Relaxed crystal structures

TeI2 (Pnnm), relaxed in r2SCAN:
{"group": "Pnnm", "cell": {"a": 4.681, "b": 12.915, "c": 4.187}, "sites": [["Te", "2a", 0, 0, 0], ["I", "4g", 0.2634, 0.3589, 0]]}

PtI2 (Pnnm), relaxed in r2SCAN:
{"group": "Pnnm", "cell": {"a": 4.611, "b": 12.229, "c": 3.856}, "sites": [["Pt", "2a", 0, 0, 0], ["I", "4g", 0.3349, 0.3704, 0]]}

PdBr2 (Pnnm), relaxed in r2SCAN:
{"group": "Pnnm", "cell": {"a": 4.113, "b": 11.792, "c": 3.561}, "sites": [["Pd", "2a", 0, 0, 0], ["Br", "4g", 0.3369, 0.3691, 0]]}

PdBr2 (P21/c), relaxed in r2SCAN:
{"group": "P2_1/c", "cell": {"a": 6.34, "b": 8.293, "c": 6.596, "beta": 104.44}, "sites": [["Pd", "4e", 0.2312, 0.1289, 0.0036], ["Br", "4e", 0.0114, 0.5724, 0.267], ["Br", "4e", 0.4527, 0.1781, 0.7523]]}

PdBr2 (Pnma), relaxed in r2SCAN:
{"group": "Pnma", "cell": {"a": 6.58, "b": 12.985, "c": 4.114}, "sites": [["Pd", "4c", 0.9028, 0.25, 0.2503], ["Br", "8d", 0.1527, 0.1214, 0.4231]]}

PdBr2 (R-3), relaxed in r2SCAN:
{"group": "R-3", "cell": {"a": 13.75, "c": 9.352}, "sites": [["Pd", "18f", 0.0519, 0.1643, 0.3467], ["Br", "18f", 0.0526, 0.1656, 0.8058], ["Br", "18f", 0.061, 0.7835, 0.5011]]}
